Relaxed structures from a DFT study of these cases:
- the reaction NH2* + AcOH → OAc* + NH3 (AcOH = acetic acid) on amorphous Si3N4 with 4.3 NH2 and 4.3 NH per nm²
- the reaction AcOH → OAc* + H* (by O-H scission, opening one of the surface's Si-N bonds; AcOH = acetic acid) on amorphous Si3N4 with 4.3 NH2 and 4.3 NH per nm²
- acetic acid adsorbed on amorphous Si3N4 with 4.3 NH2 and 4.3 NH per nm²

They can include metastable forms and reference structures, such as a clean host or a free molecule. Learned potentials proposed many of the starting structures, and made any amorphous part.

A slab (C2H29N45O2Si31), relaxed in r2SCAN+rVV10 with the first 39 atoms held:
109
Lattice="10.7284 0 0 0.5929 10.8538 0 0 0 27.5" pbc="T T F"
H 2.188 4.547 6
H 5.754 2.33 6.18
H 10.494 4.261 6.169
H 3.997 7.335 6.398
H 6.981 8.052 6.417
H 3.483 2.948 6.589
H 6.258 10.457 6.727
H 5.228 4.859 6.786
Si 1.007 4.577 6.898
H 1.956 8.568 7.009
H 10.335 1.802 7.178
N 3.734 6.919 7.282
Si 5.192 1.868 7.478
N 3.711 2.662 7.536
N 8.811 6.255 7.483
H 2.967 10.382 7.474
N 5.474 0.144 7.553
H 8.732 0.884 7.605
H 11.187 8.916 7.608
N 0.959 6.191 7.706
Si 7.428 7.49 7.714
N 8.138 0.096 7.828
Si 4.791 5.75 7.882
Si 2.231 7.385 7.867
N 10.335 8.554 8.019
N 1.193 3.546 8.275
Si 10.277 6.88 8.401
N 3.258 10.443 8.433
Si 10.619 2.415 8.501
N 6.178 6.616 8.522
Si 6.697 0.455 8.707
N 6.376 2.136 8.839
Si 2.889 3.427 8.774
Si 9.291 9.658 8.783
Si 8.696 4.95 8.914
N 7.897 8.588 8.904
N 9.094 3.269 8.985
N 3.942 4.813 9.137
N 2.371 7.853 9.543
Si 2.258 0.797 9.616
N 0.537 1.144 9.568
Si 3.475 9.262 9.635
Si 7.493 3.031 9.846
N 9.797 5.967 9.789
N 7.274 4.746 9.896
N 3.08 2.264 9.998
N 4.976 8.637 9.995
Si 6.625 8.925 10.015
Si 6.406 6.197 10.214
N 7.1 10.529 10.341
N 9.647 10.521 10.305
Si 3.915 5.088 10.823
N 3.4 10.559 10.81
Si 10.52 0.271 10.902
Si 1.987 7.071 11.105
N 6.983 7.615 11.123
N 4.992 6.288 11.22
N 2.297 5.345 11.271
Si 10.06 5.738 11.448
N 7.77 2.466 11.469
Si 8.427 10.311 11.491
Si 3.648 2.443 11.627
N 4.633 3.793 11.632
Si 4.736 7.95 11.627
N 0.96 9.685 11.616
N 10.539 4.104 11.809
N 0.403 7.048 11.756
N 3.053 8.016 12.137
N 4.725 1.244 12.217
N 10.45 1.355 12.279
Si 9.42 2.79 12.281
N 8.978 8.837 12.328
Si 4.338 10.7 12.273
Si 1.468 4.258 12.397
Si 10.651 8.561 12.415
Si 6.43 1.746 12.538
H 4.993 4.096 12.53
N 8.756 6.025 12.523
Si 7.957 7.492 12.502
N 2.213 2.685 12.578
N 5.2 9.266 12.686
Si 2.137 9.366 12.849
N 7.267 0.284 12.863
H 6.14 9.469 12.998
Si 1.245 1.402 13.232
H 8.522 5.276 13.172
N 2.915 10.838 13.326
H 7.602 0.018 13.776
N 6.236 2.708 13.94
N 8.985 3.288 13.873
N 0.852 8.802 13.877
H 6.618 3.641 14.008
N 1.604 4.97 13.955
O 7.141 7.698 13.962
H 1.277 5.918 14.071
O 6.164 5.687 14.152
H 5.318 2.681 14.36
H 8.318 2.741 14.403
H 9.804 3.467 14.443
C 6.292 6.828 14.536
H 0.95 8.138 14.631
H 1.355 4.391 14.744
N 0.753 1.844 14.83
H 10.655 1.357 15.153
H 5.008 8.319 15.3
H 1.484 1.709 15.518
C 5.539 7.439 15.672
H 4.841 6.719 16.089
H 6.24 7.78 16.436

A slab (C2H29N45O2Si31), relaxed in r2SCAN+rVV10 with the first 39 atoms held:
109
Lattice="10.7284 0 0 0.5929 10.8538 0 0 0 27.5" pbc="T T F"
H 2.188 4.547 6
H 5.754 2.33 6.18
H 10.494 4.26 6.169
H 3.997 7.335 6.398
H 6.981 8.052 6.418
H 3.483 2.948 6.589
H 6.258 10.457 6.727
H 5.228 4.858 6.786
Si 1.007 4.578 6.898
H 1.956 8.568 7.009
H 10.335 1.802 7.178
N 3.734 6.919 7.282
Si 5.192 1.868 7.478
N 3.711 2.662 7.536
N 8.811 6.255 7.483
H 2.967 10.382 7.474
N 5.474 0.144 7.553
H 8.732 0.884 7.606
H 11.187 8.916 7.608
N 0.959 6.191 7.706
Si 7.428 7.49 7.714
N 8.138 0.096 7.828
Si 4.791 5.75 7.882
Si 2.231 7.385 7.867
N 10.335 8.554 8.019
N 1.193 3.546 8.275
Si 10.277 6.88 8.401
N 3.258 10.443 8.433
Si 10.619 2.415 8.501
N 6.178 6.616 8.522
Si 6.696 0.455 8.708
N 6.376 2.136 8.839
Si 2.89 3.427 8.774
Si 9.291 9.658 8.783
Si 8.696 4.95 8.914
N 7.897 8.588 8.904
N 9.094 3.269 8.985
N 3.942 4.813 9.137
N 2.371 7.853 9.543
Si 2.258 0.797 9.616
N 0.537 1.144 9.568
Si 3.475 9.262 9.635
Si 7.492 3.031 9.846
N 9.797 5.967 9.789
N 7.274 4.746 9.896
N 3.081 2.264 9.998
N 4.975 8.637 9.994
Si 6.625 8.925 10.014
Si 6.407 6.197 10.214
N 7.1 10.529 10.342
N 9.647 10.521 10.305
Si 3.916 5.088 10.823
N 3.4 10.559 10.81
Si 10.52 0.272 10.902
Si 1.987 7.07 11.104
N 6.984 7.614 11.122
N 4.993 6.288 11.221
N 2.297 5.344 11.27
Si 10.059 5.738 11.448
N 7.77 2.466 11.469
Si 8.427 10.31 11.491
Si 3.648 2.443 11.627
N 4.633 3.793 11.631
Si 4.735 7.95 11.627
N 0.96 9.685 11.616
N 10.539 4.105 11.809
N 0.403 7.048 11.756
N 3.053 8.016 12.137
N 4.725 1.244 12.216
N 10.45 1.355 12.279
Si 9.42 2.791 12.281
N 8.978 8.837 12.328
Si 4.338 10.7 12.273
Si 1.468 4.258 12.396
Si 10.651 8.561 12.415
Si 6.43 1.746 12.538
H 4.994 4.096 12.53
N 8.755 6.025 12.523
Si 7.957 7.491 12.501
N 2.213 2.685 12.578
N 5.199 9.266 12.685
Si 2.137 9.367 12.848
N 7.266 0.283 12.863
H 6.137 9.466 13.003
Si 1.245 1.402 13.232
H 8.519 5.275 13.17
N 2.915 10.838 13.325
H 7.605 0.021 13.775
N 6.236 2.707 13.941
N 8.984 3.29 13.872
N 0.853 8.801 13.877
H 6.617 3.64 14.01
N 1.605 4.969 13.954
O 7.139 7.698 13.96
H 1.278 5.916 14.073
O 6.179 5.681 14.169
H 5.319 2.678 14.361
H 8.319 2.744 14.405
H 9.801 3.479 14.441
C 6.299 6.826 14.543
H 0.951 8.135 14.629
H 1.359 4.388 14.744
N 0.752 1.842 14.831
H 10.647 1.364 15.149
H 4.916 8.242 15.254
H 1.479 1.698 15.521
C 5.536 7.443 15.669
H 4.917 6.697 16.156
H 6.224 7.904 16.378

A slab (C2H32N46O2Si31), relaxed in r2SCAN+rVV10 with the first 39 atoms held:
113
Lattice="10.7284 0 0 0.5929 10.8538 0 0 0 27.5" pbc="T T F"
H 2.188 4.547 6
H 5.754 2.33 6.18
H 10.494 4.261 6.169
H 3.997 7.335 6.398
H 6.981 8.052 6.417
H 3.483 2.948 6.589
H 6.258 10.457 6.727
H 5.228 4.859 6.786
Si 1.007 4.577 6.898
H 1.956 8.568 7.009
H 10.335 1.802 7.178
N 3.734 6.919 7.282
Si 5.192 1.868 7.478
N 3.711 2.662 7.536
N 8.811 6.255 7.483
H 2.967 10.382 7.474
N 5.474 0.144 7.553
H 8.732 0.884 7.605
H 11.187 8.916 7.608
N 0.959 6.191 7.706
Si 7.428 7.49 7.714
N 8.138 0.096 7.828
Si 4.791 5.75 7.882
Si 2.231 7.385 7.867
N 10.335 8.554 8.019
N 1.193 3.546 8.275
Si 10.277 6.88 8.401
N 3.258 10.443 8.433
Si 10.619 2.415 8.501
N 6.178 6.616 8.522
Si 6.697 0.455 8.707
N 6.376 2.136 8.839
Si 2.889 3.427 8.774
Si 9.291 9.658 8.783
Si 8.696 4.95 8.914
N 7.897 8.588 8.904
N 9.094 3.269 8.985
N 3.942 4.813 9.137
N 2.371 7.853 9.543
Si 2.266 0.794 9.618
N 0.546 1.144 9.562
Si 3.487 9.261 9.63
Si 7.493 3.031 9.841
N 9.799 5.965 9.788
N 7.275 4.744 9.892
N 3.083 2.261 9.996
N 4.981 8.625 9.997
Si 6.639 8.92 10.04
Si 6.426 6.204 10.223
N 7.102 10.533 10.338
N 9.647 10.538 10.303
Si 3.928 5.09 10.822
N 3.428 10.556 10.81
Si 10.525 0.274 10.892
Si 1.966 7.072 11.099
N 7.018 7.601 11.12
N 5.009 6.281 11.249
N 2.305 5.347 11.286
N 7.78 2.463 11.46
Si 10.019 5.749 11.451
Si 8.428 10.344 11.497
Si 3.664 2.445 11.618
N 4.647 3.789 11.602
Si 4.718 7.945 11.617
N 0.969 9.681 11.59
N 10.512 4.11 11.818
N 0.385 7.046 11.766
N 3.036 7.995 12.138
N 4.739 1.262 12.235
N 10.479 1.358 12.269
Si 9.409 2.767 12.284
Si 1.44 4.24 12.338
N 8.975 8.868 12.329
Si 4.378 10.705 12.271
Si 10.641 8.581 12.404
H 5.037 4.046 12.503
N 8.708 6.025 12.513
Si 6.447 1.774 12.559
N 2.223 2.706 12.567
Si 7.928 7.529 12.562
N 5.243 9.273 12.608
Si 2.144 9.379 12.824
N 7.377 0.379 12.882
Si 1.266 1.41 13.221
H 8.589 5.333 13.249
N 2.932 10.843 13.313
H 5.815 9.114 13.433
H 7.914 10.702 13.738
N 6.203 2.773 13.912
N 8.987 3.222 13.897
H 1.16 5.932 13.944
N 0.857 8.826 13.86
N 1.507 4.977 13.952
H 6.731 3.601 14.14
N 7.143 7.751 14.08
H 5.277 2.841 14.306
H 8.346 2.609 14.388
H 3.455 7.182 14.439
H 9.824 3.293 14.467
H 2.959 4.805 14.498
H 6.722 6.949 14.549
H 0.967 4.441 14.628
H 0.945 8.19 14.639
H 7.73 8.237 14.745
N 0.795 1.899 14.817
O 3.932 4.549 14.784
H 10.789 1.326 15.216
C 4.653 5.582 15.179
O 5.855 5.47 15.355
C 3.908 6.873 15.385
H 1.577 1.893 15.463
H 4.584 7.649 15.734
H 3.103 6.727 16.109

A slab (H28N46Si31), relaxed in r2SCAN+rVV10 with the first 39 atoms held:
105
Lattice="10.7284 0 0 0.5929 10.8538 0 0 0 27.5" pbc="T T F"
H 2.188 4.547 6
H 5.754 2.33 6.18
H 10.494 4.261 6.169
H 3.997 7.335 6.398
H 6.981 8.052 6.417
H 3.483 2.948 6.589
H 6.258 10.457 6.727
H 5.228 4.859 6.786
Si 1.007 4.577 6.898
H 1.956 8.568 7.009
H 10.335 1.802 7.178
N 3.734 6.919 7.282
Si 5.192 1.868 7.478
N 3.711 2.662 7.536
N 8.811 6.255 7.483
H 2.967 10.382 7.474
N 5.474 0.144 7.553
H 8.732 0.884 7.605
H 11.187 8.916 7.608
N 0.959 6.191 7.706
Si 7.428 7.49 7.714
N 8.138 0.096 7.828
Si 4.791 5.75 7.882
Si 2.231 7.385 7.867
N 10.335 8.554 8.019
N 1.193 3.546 8.275
Si 10.277 6.88 8.401
N 3.258 10.443 8.433
Si 10.619 2.415 8.501
N 6.178 6.616 8.522
Si 6.697 0.455 8.707
N 6.376 2.136 8.839
Si 2.889 3.427 8.774
Si 9.291 9.658 8.783
Si 8.696 4.95 8.914
N 7.897 8.588 8.904
N 9.094 3.269 8.985
N 3.942 4.813 9.137
N 2.371 7.853 9.543
Si 2.26 0.794 9.616
N 0.538 1.137 9.561
Si 3.485 9.261 9.629
Si 7.496 3.029 9.838
N 9.804 5.959 9.787
N 7.274 4.74 9.891
N 3.076 2.261 9.996
N 4.979 8.626 10.001
Si 6.639 8.916 10.04
Si 6.424 6.199 10.216
N 7.1 10.53 10.344
N 9.643 10.518 10.317
Si 3.916 5.1 10.822
N 3.424 10.559 10.807
Si 10.523 0.267 10.898
Si 1.961 7.07 11.101
N 7.042 7.586 11.095
N 5.013 6.284 11.249
N 2.29 5.348 11.266
Si 10.04 5.742 11.45
N 7.787 2.46 11.458
Si 8.421 10.338 11.511
Si 3.652 2.448 11.62
N 4.63 3.793 11.596
Si 4.697 7.945 11.616
N 0.962 9.682 11.613
N 10.532 4.112 11.832
N 11.107 7.057 11.759
N 3.031 7.994 12.143
N 4.74 1.269 12.237
N 10.479 1.355 12.27
Si 9.434 2.774 12.275
Si 4.377 10.706 12.261
Si 1.47 4.262 12.397
Si 10.633 8.577 12.425
N 8.954 8.864 12.38
Si 6.447 1.776 12.541
H 5.077 4.029 12.475
N 8.728 6.021 12.512
Si 7.918 7.505 12.542
N 2.223 2.693 12.58
N 5.265 9.278 12.584
Si 2.143 9.367 12.839
N 7.384 0.392 12.899
Si 1.269 1.397 13.224
H 8.588 5.321 13.232
N 2.944 10.831 13.316
H 5.745 9.114 13.462
H 7.845 10.673 13.72
N 6.192 2.85 13.846
N 9.001 3.204 13.907
N 0.857 8.815 13.878
N 1.618 4.978 13.955
N 7.027 7.62 14.033
H 1.305 5.931 14.067
H 6.896 3.484 14.187
H 6.397 6.855 14.242
H 8.552 2.449 14.415
H 5.343 2.814 14.385
H 9.846 3.433 14.421
H 0.962 8.15 14.629
H 1.362 4.407 14.749
N 0.782 1.824 14.832
H 7.611 7.781 14.843
H 10.727 1.275 15.167
H 1.537 1.713 15.499
